Relaxed structures from a DFT study of B in place of Al at the 180° domain wall on (21-30) in wurtzite AlN

They can include metastable forms and reference structures, such as a clean host or a free molecule. Learned potentials proposed many of the starting structures, and made any amorphous part.

The defect with the wall at one place (Al161BN162), relaxed in r2SCAN+rVV10:
324
Lattice="14.9181 0 0 0 8.2116 0 -0.0002 2.931 27.5021" pbc="T T T"
N 2.638 0.241 0.367
N 7.614 0.24 0.369
N 12.587 0.239 0.362
Al 4.553 0.253 0.374
Al 9.529 0.253 0.374
Al 14.502 0.253 0.364
N 0.151 1.986 0.707
Al 2.067 1.973 0.712
N 5.126 1.985 0.711
Al 7.041 1.971 0.713
N 10.1 1.985 0.71
Al 12.016 1.97 0.71
N 2.635 5.527 1.392
Al 4.556 5.53 1.4
N 7.61 5.526 1.392
Al 9.53 5.53 1.4
N 12.582 5.525 1.389
Al 14.503 5.529 1.396
N 0.165 7.281 1.702
Al 2.053 7.274 1.697
N 5.139 7.28 1.707
Al 7.026 7.273 1.698
N 10.113 7.28 1.707
Al 12.001 7.273 1.696
N 2.649 2.589 2.386
Al 4.541 2.588 2.382
N 7.623 2.589 2.387
Al 9.515 2.588 2.382
N 12.596 2.588 2.385
Al 14.487 2.587 2.38
N 0.163 4.343 2.725
Al 2.056 4.347 2.719
N 5.137 4.343 2.727
Al 7.029 4.347 2.719
N 10.11 4.342 2.726
Al 12.003 4.346 2.718
N 2.645 7.866 3.399
Al 4.543 7.868 3.404
N 7.619 7.866 3.399
Al 9.516 7.868 3.404
N 12.591 7.865 3.397
Al 14.489 7.868 3.402
N 0.159 1.416 3.742
Al 2.058 1.413 3.743
N 5.132 1.416 3.743
Al 7.031 1.413 3.743
N 10.105 1.416 3.742
Al 12.004 1.412 3.742
N 2.646 4.93 4.418
Al 4.543 4.93 4.422
N 7.619 4.93 4.418
Al 9.517 4.93 4.422
N 12.592 4.929 4.418
Al 14.489 4.93 4.421
N 0.159 6.692 4.756
Al 2.059 6.691 4.755
N 5.132 6.691 4.756
Al 7.032 6.691 4.755
N 10.106 6.691 4.756
Al 12.006 6.691 4.755
N 2.646 1.999 5.439
Al 4.545 1.999 5.439
N 7.619 1.999 5.438
Al 9.519 1.999 5.439
N 12.592 1.998 5.438
Al 14.491 1.998 5.44
N 0.16 3.76 5.777
Al 2.057 3.76 5.773
N 5.132 3.76 5.776
Al 7.03 3.76 5.772
N 10.106 3.76 5.776
Al 12.003 3.76 5.772
N 2.645 7.274 6.453
Al 4.544 7.277 6.452
N 7.619 7.274 6.452
Al 9.518 7.277 6.452
N 12.592 7.274 6.453
Al 14.49 7.277 6.454
N 0.159 0.825 6.797
Al 2.056 0.822 6.79
N 5.131 0.824 6.795
Al 7.029 0.821 6.79
N 10.105 0.824 6.795
Al 12.002 0.821 6.79
N 2.649 4.348 7.469
Al 4.542 4.343 7.475
N 7.624 4.347 7.468
Al 9.516 4.343 7.475
N 12.596 4.347 7.469
Al 14.488 4.343 7.477
N 0.162 6.101 7.813
Al 2.054 6.102 7.814
N 5.136 6.101 7.808
Al 7.028 6.102 7.812
N 10.11 6.101 7.809
Al 12.002 6.101 7.815
N 2.651 1.411 8.488
Al 4.539 1.417 8.496
N 7.626 1.41 8.486
Al 9.514 1.417 8.496
N 12.598 1.409 8.488
Al 14.485 1.417 8.499
N 0.147 3.165 8.808
Al 2.068 3.162 8.797
N 5.122 3.164 8.802
Al 7.043 3.16 8.793
N 10.096 3.164 8.803
Al 12.017 3.16 8.796
N 2.637 6.706 9.486
Al 4.553 6.718 9.482
N 7.613 6.704 9.484
Al 9.529 6.718 9.483
N 12.586 6.702 9.489
Al 14.502 6.717 9.491
Al 2.067 8.439 9.822
N 5.127 8.449 9.824
Al 7.042 8.437 9.819
N 10.101 8.45 9.826
Al 12.016 8.436 9.822
N 0.152 8.451 9.831
Al 0.253 3.773 10.591
N 2.168 3.76 10.578
Al 5.226 3.772 10.581
N 7.142 3.759 10.575
Al 10.2 3.771 10.583
N 12.116 3.758 10.579
Al 2.737 5.492 10.923
N 4.654 5.504 10.917
Al 7.714 5.49 10.919
N 9.631 5.505 10.918
Al 12.686 5.49 10.927
N 14.601 5.506 10.935
Al 0.252 9.05 11.614
N 2.172 9.046 11.6
Al 5.225 9.048 11.606
N 7.146 9.044 11.598
Al 10.199 9.048 11.608
N 12.12 9.044 11.601
Al 2.755 2.581 11.907
N 4.642 2.586 11.912
Al 7.728 2.58 11.904
N 9.616 2.587 11.915
Al 12.701 2.58 11.91
N 14.589 2.589 11.927
Al 0.265 6.107 12.615
N 2.156 6.109 12.598
Al 5.239 6.106 12.589
N 7.132 6.107 12.592
Al 10.215 6.106 12.591
N 12.108 6.107 12.603
Al 2.751 7.867 12.928
N 4.644 7.861 12.931
Al 7.726 7.865 12.925
N 9.619 7.861 12.934
Al 12.699 7.867 12.932
N 14.59 7.868 12.946
Al 0.268 3.179 13.626
N 2.163 3.173 13.606
Al 5.237 3.175 13.609
N 7.136 3.172 13.604
Al 10.212 3.175 13.611
N 12.109 3.172 13.609
N 4.644 4.932 13.945
Al 7.722 4.931 13.949
Al 2.746 4.931 13.951
N 9.624 4.934 13.95
Al 12.701 4.928 13.961
N 14.598 4.931 13.991
Al 5.238 8.45 14.626
N 7.136 8.448 14.623
Al 10.211 8.449 14.629
Al 0.265 8.462 14.643
N 2.16 8.453 14.624
N 12.11 8.452 14.631
Al 2.746 2 14.961
N 4.645 1.999 14.958
Al 7.721 1.999 14.961
N 9.624 1.999 14.964
Al 12.699 2.005 14.968
N 14.598 2.022 14.994
N 2.158 5.519 15.641
Al 5.219 5.513 15.643
N 7.121 5.515 15.639
Al 10.22 5.511 15.646
Al 0.268 5.516 15.701
N 12.126 5.506 15.658
Al 2.748 7.277 15.972
N 4.643 7.276 15.972
Al 7.72 7.273 15.978
N 9.625 7.271 15.98
Al 12.701 7.274 15.979
N 14.592 7.275 15.977
Al 0.268 2.598 16.708
N 2.157 2.578 16.657
Al 5.218 2.587 16.656
N 7.121 2.585 16.652
Al 10.222 2.589 16.656
N 12.13 2.596 16.664
Al 2.69 4.346 17.011
N 4.605 4.346 17.003
Al 7.718 4.341 16.987
N 9.612 4.34 16.987
Al 12.735 4.354 17.037
N 14.664 4.398 17.188
Al 0.27 7.801 17.673
N 12.125 7.849 17.679
N 2.158 7.855 17.663
Al 5.219 7.855 17.669
N 7.122 7.862 17.668
Al 10.22 7.858 17.673
Al 2.744 9.612 18.003
N 4.638 9.615 18.002
Al 7.718 9.622 18.003
N 9.626 9.62 18.003
Al 12.706 9.611 18.007
N 14.598 9.575 18.01
B 0.297 4.922 18.678
N 1.955 4.927 18.679
Al 5.23 4.929 18.679
N 7.125 4.93 18.678
Al 10.193 4.929 18.679
N 12.071 4.931 18.679
N 14.662 6.483 18.977
Al 12.735 6.641 19.007
Al 2.691 6.664 19.013
N 4.605 6.67 19.014
Al 7.717 6.69 19.017
N 9.611 6.689 19.017
Al 0.27 10.245 19.658
N 2.158 10.208 19.688
Al 5.217 10.214 19.692
N 7.12 10.211 19.693
Al 10.222 10.216 19.693
N 12.128 10.228 19.692
N 14.663 3.883 19.87
Al 2.691 3.769 20.012
N 4.605 3.766 20.017
Al 7.717 3.755 20.031
N 9.611 3.754 20.03
Al 12.736 3.786 19.991
Al 0.267 7.239 20.672
N 2.156 7.275 20.708
Al 5.218 7.273 20.702
N 7.121 7.276 20.705
Al 10.222 7.275 20.698
N 12.129 7.273 20.688
Al 2.742 9.034 21.04
N 4.64 9.035 21.044
Al 7.72 9.035 21.041
N 9.625 9.034 21.039
Al 12.705 9.037 21.032
N 14.602 9.035 21.002
Al 5.218 4.344 21.714
N 7.121 4.344 21.717
Al 10.221 4.342 21.711
N 12.126 4.345 21.697
Al 0.268 4.372 21.66
N 2.158 4.35 21.717
Al 2.747 6.105 22.061
N 4.642 6.104 22.062
Al 7.72 6.102 22.055
N 9.625 6.102 22.053
Al 12.701 6.105 22.054
N 14.594 6.111 22.053
Al 0.264 9.617 22.712
N 2.16 9.621 22.734
Al 5.233 9.622 22.737
N 7.134 9.623 22.736
Al 10.21 9.622 22.734
N 12.111 9.62 22.728
N 14.599 3.178 23.019
Al 2.746 3.172 23.063
N 4.643 3.171 23.071
Al 7.723 3.173 23.067
N 9.624 3.174 23.067
Al 12.702 3.172 23.052
Al 0.265 6.693 23.743
Al 10.209 6.689 23.747
N 12.107 6.687 23.745
N 2.162 6.689 23.753
Al 5.237 6.69 23.751
N 7.136 6.687 23.751
Al 2.752 8.447 24.086
N 4.649 8.448 24.093
Al 7.725 8.446 24.087
N 9.622 8.448 24.09
Al 12.698 8.446 24.081
N 14.594 8.453 24.079
Al 0.263 3.757 24.741
N 2.155 3.76 24.758
Al 5.237 3.755 24.768
N 7.131 3.76 24.763
Al 10.214 3.756 24.766
N 12.108 3.759 24.75
Al 2.752 5.514 25.108
N 4.644 5.512 25.106
Al 7.727 5.513 25.109
N 9.619 5.512 25.103
Al 12.7 5.514 25.103
N 14.59 5.512 25.095
Al 0.268 9.043 25.782
N 2.155 9.036 25.782
Al 5.241 9.042 25.792
N 7.129 9.035 25.783
Al 10.215 9.041 25.79
N 12.102 9.034 25.778
Al 2.735 10.787 26.086
N 4.657 10.789 26.097
Al 7.712 10.785 26.089
N 9.634 10.789 26.096
Al 12.684 10.785 26.081
N 14.603 10.792 26.08
Al 0.253 6.129 26.771
N 2.168 6.117 26.779
Al 5.226 6.13 26.778
N 7.142 6.117 26.781
Al 10.2 6.13 26.777
N 12.116 6.115 26.776
Al 7.713 7.85 27.115
Al 12.686 7.849 27.111
Al 2.738 7.851 27.114
N 4.654 7.862 27.121
N 9.629 7.862 27.12
N 14.6 7.863 27.114

The defect with the wall at one place (Al161BN162), relaxed in r2SCAN+rVV10:
324
Lattice="14.9181 0 0 0 8.2116 0 -0.0002 2.931 27.5021" pbc="T T T"
N 2.64 0.239 0.384
N 7.614 0.24 0.381
N 12.588 0.241 0.384
Al 4.555 0.252 0.388
Al 9.53 0.253 0.387
Al 14.502 0.254 0.396
N 0.154 1.987 0.741
Al 2.07 1.971 0.733
N 5.124 1.986 0.724
Al 7.041 1.971 0.725
N 10.102 1.985 0.723
Al 12.019 1.973 0.729
N 2.636 5.525 1.407
Al 4.557 5.529 1.413
N 7.61 5.526 1.403
Al 9.531 5.529 1.412
N 12.583 5.527 1.406
Al 14.503 5.531 1.42
N 0.167 7.282 1.733
Al 2.054 7.273 1.715
N 5.14 7.279 1.721
Al 7.028 7.272 1.71
N 10.113 7.279 1.718
Al 12.001 7.274 1.712
N 2.647 2.588 2.409
Al 4.54 2.587 2.397
N 7.624 2.589 2.398
Al 9.516 2.587 2.394
N 12.6 2.59 2.403
Al 14.491 2.589 2.421
Al 2.057 4.348 2.738
N 5.136 4.342 2.739
Al 7.029 4.346 2.731
N 10.112 4.342 2.737
Al 12.005 4.348 2.733
N 0.166 4.349 2.752
N 2.646 7.865 3.415
Al 4.543 7.868 3.417
N 7.62 7.865 3.409
Al 9.518 7.868 3.415
N 12.593 7.866 3.412
Al 14.487 7.871 3.432
N 0.158 1.412 3.797
Al 2.055 1.409 3.766
N 5.131 1.415 3.756
Al 7.033 1.412 3.755
N 10.111 1.413 3.751
Al 12.009 1.412 3.757
N 2.646 4.933 4.437
Al 4.544 4.93 4.435
N 7.619 4.929 4.429
Al 9.517 4.931 4.431
N 12.596 4.934 4.429
Al 14.491 4.943 4.448
N 0.158 6.715 4.8
Al 2.056 6.697 4.774
N 5.131 6.691 4.769
Al 7.035 6.691 4.766
N 10.111 6.691 4.764
Al 12.01 6.693 4.767
N 7.634 1.996 5.445
Al 9.537 1.994 5.449
N 12.598 2 5.447
N 2.629 1.987 5.464
Al 4.535 1.992 5.451
Al 14.487 1.997 5.506
N 0.163 3.756 5.782
Al 2.054 3.755 5.785
N 5.131 3.753 5.785
Al 7.035 3.754 5.784
N 10.113 3.757 5.778
Al 12.007 3.758 5.778
N 2.626 7.288 6.47
Al 4.534 7.282 6.461
N 7.635 7.278 6.458
Al 9.537 7.28 6.461
N 12.599 7.271 6.463
Al 14.488 7.29 6.513
Al 2.02 0.835 6.842
N 5.144 0.821 6.793
Al 7.038 0.822 6.793
N 10.151 0.827 6.809
Al 12.065 0.827 6.816
N 0.092 0.879 6.993
N 2.631 4.33 7.485
Al 4.536 4.339 7.478
N 7.634 4.343 7.474
Al 9.536 4.336 7.475
N 12.598 4.336 7.468
Al 14.486 4.282 7.479
N 0.158 6.056 7.816
Al 2.05 6.092 7.812
N 5.129 6.101 7.808
Al 7.037 6.103 7.809
N 10.117 6.096 7.808
Al 12.011 6.093 7.808
N 2.685 1.412 8.485
Al 4.562 1.411 8.484
N 7.631 1.411 8.484
Al 9.526 1.41 8.484
N 12.8 1.409 8.485
B 14.458 1.403 8.483
N 0.094 2.965 8.782
Al 2.021 3.123 8.813
Al 12.065 3.145 8.819
N 5.144 3.17 8.823
Al 7.038 3.171 8.823
N 10.15 3.152 8.82
N 2.628 6.709 9.497
Al 4.535 6.697 9.499
N 7.635 6.692 9.499
Al 9.538 6.695 9.497
N 12.598 6.689 9.494
Al 14.485 6.726 9.464
N 0.093 8.575 9.676
N 5.145 8.446 9.836
Al 7.039 8.447 9.836
Al 2.02 8.479 9.797
N 10.15 8.458 9.823
Al 12.064 8.462 9.818
Al 14.489 3.72 10.478
N 2.627 3.755 10.494
Al 4.534 3.756 10.504
N 7.635 3.758 10.511
Al 9.537 3.754 10.508
N 12.599 3.756 10.514
N 0.154 5.516 10.807
Al 2.051 5.518 10.837
N 5.13 5.515 10.845
Al 7.036 5.516 10.847
N 10.116 5.516 10.85
Al 12.013 5.516 10.846
N 2.629 9.037 11.502
Al 4.535 9.035 11.517
N 7.635 9.037 11.523
Al 9.537 9.037 11.519
N 12.598 9.043 11.523
Al 14.487 9.065 11.465
N 0.162 2.593 11.859
Al 2.054 2.587 11.86
N 5.131 2.583 11.858
Al 7.036 2.583 11.86
N 10.114 2.585 11.868
Al 12.008 2.587 11.867
N 2.644 6.102 12.533
Al 4.545 6.103 12.54
N 7.621 6.104 12.542
Al 9.522 6.103 12.543
N 12.596 6.103 12.54
Al 14.492 6.098 12.518
N 0.157 7.871 12.825
Al 2.054 7.864 12.858
N 5.131 7.867 12.873
Al 7.032 7.866 12.873
N 10.112 7.864 12.877
Al 12.01 7.865 12.87
Al 14.49 3.174 13.549
N 2.649 3.168 13.551
Al 4.547 3.171 13.553
N 7.619 3.168 13.557
Al 9.519 3.171 13.557
N 12.594 3.171 13.559
N 0.161 4.934 13.885
Al 2.058 4.927 13.887
N 5.133 4.93 13.896
Al 7.031 4.927 13.893
N 10.106 4.929 13.899
Al 12.004 4.929 13.892
Al 14.492 8.449 14.547
Al 4.542 8.448 14.572
Al 9.518 8.448 14.574
N 2.648 8.452 14.556
N 7.625 8.452 14.569
N 12.601 8.453 14.564
N 0.166 1.994 14.9
Al 2.056 1.995 14.909
N 5.137 1.993 14.909
Al 7.029 1.995 14.915
N 10.111 1.993 14.912
Al 12.003 1.995 14.914
N 2.654 5.515 15.584
Al 4.541 5.522 15.596
N 7.627 5.516 15.589
Al 9.515 5.523 15.598
N 12.601 5.517 15.587
Al 14.488 5.524 15.588
N 0.152 7.273 15.886
Al 2.072 7.266 15.887
N 5.122 7.27 15.902
Al 7.043 7.266 15.895
N 10.099 7.27 15.903
Al 12.02 7.268 15.892
N 2.639 2.597 16.582
Al 4.555 2.611 16.583
N 7.613 2.598 16.586
Al 9.529 2.611 16.584
N 12.587 2.599 16.585
Al 14.503 2.61 16.577
N 0.155 4.344 16.919
Al 2.07 4.33 16.917
N 5.127 4.343 16.926
Al 7.042 4.331 16.921
N 10.101 4.343 16.927
Al 12.017 4.332 16.92
Al 0.254 7.877 17.672
N 2.169 7.862 17.67
Al 5.226 7.877 17.682
N 7.141 7.864 17.677
Al 10.202 7.877 17.682
N 12.117 7.865 17.675
Al 2.739 9.594 18.018
N 4.655 9.609 18.018
Al 7.714 9.595 18.021
N 9.63 9.609 18.019
Al 12.689 9.597 18.02
N 14.605 9.609 18.014
Al 0.253 4.941 18.704
N 2.173 4.937 18.697
Al 5.225 4.942 18.708
N 7.146 4.939 18.7
Al 10.2 4.942 18.708
N 12.12 4.939 18.7
Al 2.755 6.685 19.003
N 4.642 6.692 19.015
Al 7.729 6.685 19.006
N 9.617 6.692 19.015
Al 12.703 6.686 19.005
N 14.59 6.693 19.01
Al 0.269 10.211 19.688
N 2.16 10.212 19.693
Al 5.241 10.212 19.69
N 7.132 10.213 19.695
Al 10.215 10.212 19.69
N 12.107 10.213 19.694
Al 2.753 3.758 20.026
N 4.645 3.755 20.034
Al 7.726 3.759 20.027
N 9.619 3.755 20.034
Al 12.7 3.759 20.027
N 14.592 3.755 20.032
Al 0.267 7.28 20.71
N 2.164 7.277 20.705
Al 5.239 7.28 20.712
N 7.137 7.278 20.707
Al 10.213 7.281 20.712
N 12.111 7.278 20.707
Al 2.752 9.036 21.05
N 14.596 9.04 21.05
N 4.65 9.039 21.05
Al 7.725 9.037 21.051
N 9.624 9.04 21.05
Al 12.698 9.037 21.051
Al 0.266 4.342 21.729
N 2.164 4.342 21.725
Al 5.239 4.342 21.73
N 7.136 4.342 21.726
Al 10.212 4.342 21.73
N 12.11 4.342 21.726
Al 2.75 6.103 22.063
N 4.65 6.103 22.064
Al 7.723 6.103 22.063
N 9.624 6.103 22.064
Al 12.697 6.104 22.063
N 14.596 6.104 22.064
Al 0.264 9.622 22.747
N 2.164 9.622 22.746
Al 5.237 9.622 22.747
N 7.137 9.623 22.746
Al 10.21 9.623 22.747
N 12.11 9.623 22.746
Al 2.752 3.172 23.08
N 4.65 3.172 23.084
Al 7.725 3.172 23.08
N 9.623 3.172 23.084
Al 12.699 3.172 23.081
N 14.596 3.173 23.085
Al 0.265 6.689 23.762
N 2.164 6.686 23.761
Al 5.238 6.689 23.76
N 7.137 6.686 23.76
Al 10.212 6.689 23.76
N 12.111 6.686 23.761
Al 2.753 8.445 24.098
N 4.65 8.448 24.103
Al 7.726 8.445 24.098
N 9.624 8.448 24.103
Al 12.699 8.446 24.098
N 14.597 8.448 24.105
Al 0.268 3.755 24.785
N 2.159 3.759 24.776
Al 5.239 3.756 24.783
N 7.132 3.76 24.776
Al 10.214 3.755 24.783
N 12.106 3.76 24.777
Al 2.754 5.514 25.122
N 4.645 5.513 25.116
Al 7.728 5.514 25.12
N 9.62 5.513 25.116
Al 12.701 5.514 25.122
N 14.593 5.513 25.121
Al 0.27 9.041 25.806
N 2.157 9.033 25.795
Al 5.242 9.041 25.804
N 7.129 9.034 25.794
Al 10.216 9.041 25.803
N 12.104 9.035 25.796
Al 2.738 10.784 26.104
N 4.659 10.788 26.111
Al 7.712 10.784 26.101
N 9.633 10.787 26.11
Al 12.687 10.785 26.105
N 14.608 10.789 26.116
Al 0.254 6.129 26.799
N 2.17 6.114 26.797
Al 5.226 6.131 26.79
N 7.142 6.116 26.792
Al 10.202 6.13 26.79
N 12.118 6.118 26.794
Al 2.739 7.848 27.129
Al 7.714 7.849 27.126
N 4.654 7.862 27.134
N 9.629 7.861 27.132
Al 12.689 7.851 27.129
N 14.604 7.863 27.139

The defect with the wall at one place (Al161BN162), relaxed in r2SCAN+rVV10:
324
Lattice="14.9181 0 0 0 8.2116 0 -0.0002 2.931 27.5021" pbc="T T T"
N 2.639 0.24 0.375
N 7.612 0.24 0.375
N 12.585 0.24 0.374
Al 4.554 0.253 0.381
Al 9.528 0.253 0.381
Al 14.5 0.253 0.38
N 0.151 1.986 0.717
Al 2.067 1.972 0.719
N 5.125 1.986 0.717
Al 7.041 1.972 0.719
N 10.098 1.986 0.717
Al 12.014 1.972 0.718
N 2.634 5.526 1.399
Al 4.555 5.53 1.407
N 7.608 5.526 1.399
Al 9.529 5.53 1.407
N 12.581 5.526 1.398
Al 14.501 5.529 1.408
N 0.165 7.281 1.715
Al 2.052 7.274 1.706
N 5.138 7.28 1.714
Al 7.025 7.273 1.705
N 10.111 7.28 1.714
Al 11.999 7.273 1.705
N 2.648 2.589 2.393
Al 4.54 2.588 2.389
N 7.622 2.589 2.393
Al 9.513 2.588 2.389
N 12.594 2.589 2.393
Al 14.486 2.588 2.39
N 0.162 4.343 2.737
Al 2.054 4.347 2.728
N 5.135 4.343 2.733
Al 7.028 4.347 2.727
N 10.109 4.343 2.734
Al 12.001 4.347 2.727
N 2.644 7.866 3.406
Al 4.541 7.869 3.411
N 7.617 7.866 3.406
Al 9.514 7.869 3.411
N 12.589 7.866 3.406
Al 14.487 7.869 3.413
N 5.13 1.416 3.749
Al 7.029 1.413 3.75
N 10.104 1.416 3.749
Al 12.002 1.413 3.749
N 0.158 1.417 3.753
Al 2.056 1.414 3.751
N 2.643 4.93 4.427
Al 4.541 4.93 4.429
N 7.617 4.93 4.426
Al 9.515 4.93 4.43
N 12.591 4.929 4.426
Al 14.488 4.93 4.435
N 0.158 6.692 4.766
Al 2.057 6.692 4.762
N 5.131 6.691 4.762
Al 7.031 6.691 4.762
N 10.103 6.691 4.763
Al 12.003 6.691 4.761
N 2.644 2 5.446
Al 4.544 2 5.446
N 7.617 1.999 5.445
Al 9.517 1.999 5.447
N 12.59 1.999 5.444
Al 14.489 2 5.451
N 0.157 3.761 5.796
Al 2.054 3.76 5.783
N 5.129 3.761 5.784
Al 7.028 3.76 5.781
N 10.105 3.76 5.784
Al 12.003 3.76 5.782
N 2.644 7.276 6.458
Al 4.542 7.278 6.457
N 7.616 7.274 6.459
Al 9.515 7.277 6.458
N 12.589 7.274 6.457
Al 14.487 7.279 6.461
N 0.157 0.826 6.808
Al 2.053 0.823 6.798
N 5.129 0.825 6.801
Al 7.028 0.822 6.798
N 10.102 0.824 6.801
Al 11.999 0.821 6.794
N 2.641 4.348 7.481
Al 4.535 4.343 7.482
N 7.623 4.346 7.477
Al 9.517 4.342 7.485
N 12.597 4.348 7.477
Al 14.487 4.345 7.501
N 0.16 6.108 7.821
Al 2.05 6.106 7.819
N 5.133 6.1 7.813
Al 7.026 6.101 7.819
N 10.11 6.101 7.814
Al 12.001 6.102 7.819
N 2.641 1.413 8.496
Al 4.529 1.417 8.499
N 7.627 1.411 8.494
Al 9.517 1.418 8.505
N 12.599 1.407 8.485
Al 14.483 1.419 8.509
N 0.134 3.164 8.848
Al 2.056 3.162 8.81
N 5.114 3.161 8.806
Al 7.034 3.159 8.801
N 10.106 3.164 8.81
Al 12.027 3.156 8.802
N 2.628 6.713 9.489
Al 4.546 6.722 9.482
N 7.615 6.707 9.49
Al 9.532 6.719 9.488
N 12.588 6.703 9.49
Al 14.504 6.728 9.499
Al 2.054 8.444 9.833
Al 7.033 8.438 9.824
N 10.112 8.449 9.832
Al 12.028 8.439 9.823
N 5.119 8.451 9.826
N 0.137 8.472 9.862
N 12.143 3.74 10.589
Al 0.261 3.765 10.647
N 2.166 3.76 10.585
Al 5.204 3.766 10.587
N 7.124 3.758 10.581
Al 10.218 3.764 10.589
Al 2.735 5.491 10.916
N 4.646 5.504 10.91
Al 7.712 5.485 10.919
N 9.635 5.496 10.917
Al 12.696 5.482 10.917
N 14.605 5.499 10.915
N 2.169 9.04 11.609
N 7.128 9.047 11.601
Al 5.203 9.051 11.608
Al 10.219 9.053 11.608
N 12.152 9.053 11.6
Al 0.258 9.063 11.663
Al 2.697 2.583 11.929
N 4.598 2.588 11.927
Al 7.724 2.576 11.898
N 9.609 2.581 11.907
Al 12.745 2.587 11.947
N 14.661 2.639 12.111
Al 0.275 6.046 12.59
N 2.155 6.1 12.587
Al 5.224 6.098 12.584
N 7.12 6.107 12.588
Al 10.226 6.1 12.586
N 12.125 6.091 12.597
N 14.597 7.813 12.934
Al 2.748 7.853 12.923
N 4.635 7.852 12.926
Al 7.723 7.864 12.918
N 9.626 7.858 12.924
Al 12.712 7.851 12.919
B 0.303 3.168 13.609
N 1.957 3.171 13.603
Al 5.236 3.173 13.602
N 7.129 3.173 13.597
Al 10.197 3.174 13.601
N 12.074 3.171 13.595
N 14.665 4.726 13.899
Al 2.693 4.905 13.936
N 4.607 4.914 13.933
Al 7.72 4.931 13.937
N 9.614 4.933 13.935
Al 12.738 4.881 13.927
N 2.159 8.448 14.612
Al 0.274 8.484 14.583
Al 5.221 8.454 14.614
N 7.123 8.451 14.613
Al 10.225 8.456 14.615
N 12.13 8.467 14.609
N 14.666 2.124 14.792
Al 2.693 2.01 14.933
N 4.608 2.006 14.937
Al 7.718 1.995 14.949
N 9.614 1.994 14.948
Al 12.735 2.026 14.909
Al 0.269 5.479 15.594
N 2.158 5.516 15.629
Al 5.22 5.514 15.622
N 7.123 5.518 15.624
Al 10.224 5.516 15.617
N 12.131 5.514 15.607
N 14.603 7.275 15.923
Al 2.744 7.276 15.962
N 4.642 7.276 15.964
Al 7.722 7.276 15.961
N 9.627 7.274 15.959
Al 12.706 7.277 15.951
Al 0.27 2.613 16.581
N 2.16 2.591 16.639
Al 5.221 2.585 16.634
N 7.123 2.584 16.638
Al 10.222 2.583 16.631
N 12.128 2.585 16.617
Al 2.749 4.346 16.982
N 4.644 4.345 16.983
Al 7.722 4.343 16.974
N 9.627 4.343 16.972
Al 12.703 4.346 16.974
N 14.595 4.353 16.974
Al 0.267 7.858 17.632
N 12.113 7.861 17.646
N 2.161 7.862 17.654
Al 5.236 7.862 17.655
N 7.136 7.863 17.655
Al 10.213 7.863 17.652
N 14.6 9.629 17.941
Al 2.746 9.623 17.988
N 4.645 9.622 17.992
Al 7.723 9.624 17.99
N 9.626 9.625 17.988
Al 12.702 9.623 17.975
Al 0.267 4.934 18.666
N 2.163 4.933 18.674
Al 5.238 4.931 18.672
N 7.138 4.93 18.67
Al 10.21 4.93 18.668
N 12.108 4.931 18.665
Al 2.751 6.692 19.01
N 4.65 6.691 19.012
Al 7.724 6.691 19.01
N 9.623 6.691 19.008
Al 12.697 6.691 19.004
N 14.595 6.695 18.999
Al 0.263 10.21 19.66
N 2.16 10.209 19.682
Al 5.237 10.209 19.686
N 7.136 10.209 19.686
Al 10.213 10.209 19.683
N 12.113 10.207 19.674
Al 2.751 3.757 20.025
N 4.649 3.757 20.027
Al 7.725 3.757 20.025
N 9.624 3.757 20.024
Al 12.697 3.757 20.019
N 14.595 3.757 20.017
Al 0.265 7.279 20.696
N 2.163 7.277 20.703
Al 5.237 7.277 20.705
N 7.136 7.277 20.705
Al 10.211 7.277 20.703
N 12.109 7.276 20.699
Al 2.749 9.038 21.04
N 4.649 9.037 21.043
Al 7.725 9.037 21.043
N 9.624 9.037 21.041
Al 12.697 9.037 21.035
N 14.596 9.041 21.027
Al 0.264 4.342 21.714
N 2.162 4.343 21.718
Al 5.237 4.343 21.721
N 7.136 4.343 21.719
Al 10.21 4.343 21.719
N 12.109 4.343 21.715
Al 2.75 6.103 22.058
N 4.649 6.103 22.06
Al 7.724 6.103 22.06
N 9.623 6.103 22.058
Al 12.697 6.103 22.055
N 14.595 6.104 22.053
Al 0.263 9.623 22.73
N 2.162 9.623 22.736
Al 5.236 9.623 22.74
N 7.136 9.622 22.739
Al 10.21 9.622 22.738
N 12.11 9.622 22.733
Al 2.751 3.172 23.073
N 4.649 3.172 23.077
Al 7.725 3.172 23.073
N 9.623 3.172 23.075
Al 12.698 3.172 23.07
N 14.594 3.173 23.072
Al 0.264 6.689 23.749
N 2.162 6.687 23.753
Al 5.237 6.69 23.754
N 7.136 6.687 23.755
Al 10.21 6.689 23.753
N 12.109 6.686 23.751
Al 2.751 8.446 24.089
N 4.649 8.449 24.096
Al 7.725 8.446 24.091
N 9.623 8.449 24.095
Al 12.698 8.446 24.087
N 14.595 8.45 24.09
Al 0.266 3.756 24.772
N 2.158 3.76 24.768
Al 5.238 3.756 24.776
N 7.131 3.76 24.769
Al 10.212 3.756 24.774
N 12.104 3.76 24.766
Al 2.753 5.514 25.113
N 4.645 5.513 25.11
Al 7.727 5.514 25.114
N 9.618 5.513 25.109
Al 12.699 5.514 25.112
N 14.591 5.514 25.107
Al 0.268 9.041 25.793
N 2.155 9.034 25.786
Al 5.241 9.041 25.797
N 7.128 9.034 25.788
Al 10.214 9.041 25.796
N 12.102 9.034 25.785
Al 2.737 10.785 26.095
N 4.658 10.788 26.104
Al 7.711 10.785 26.095
N 9.632 10.788 26.103
Al 12.684 10.785 26.093
N 14.604 10.788 26.102
Al 0.253 6.131 26.782
N 2.168 6.117 26.785
Al 5.226 6.131 26.784
N 7.142 6.117 26.786
Al 10.199 6.131 26.783
N 12.115 6.117 26.784
Al 2.738 7.85 27.12
N 4.654 7.863 27.127
Al 7.712 7.85 27.121
N 9.628 7.863 27.127
Al 12.685 7.85 27.12
N 14.6 7.863 27.126
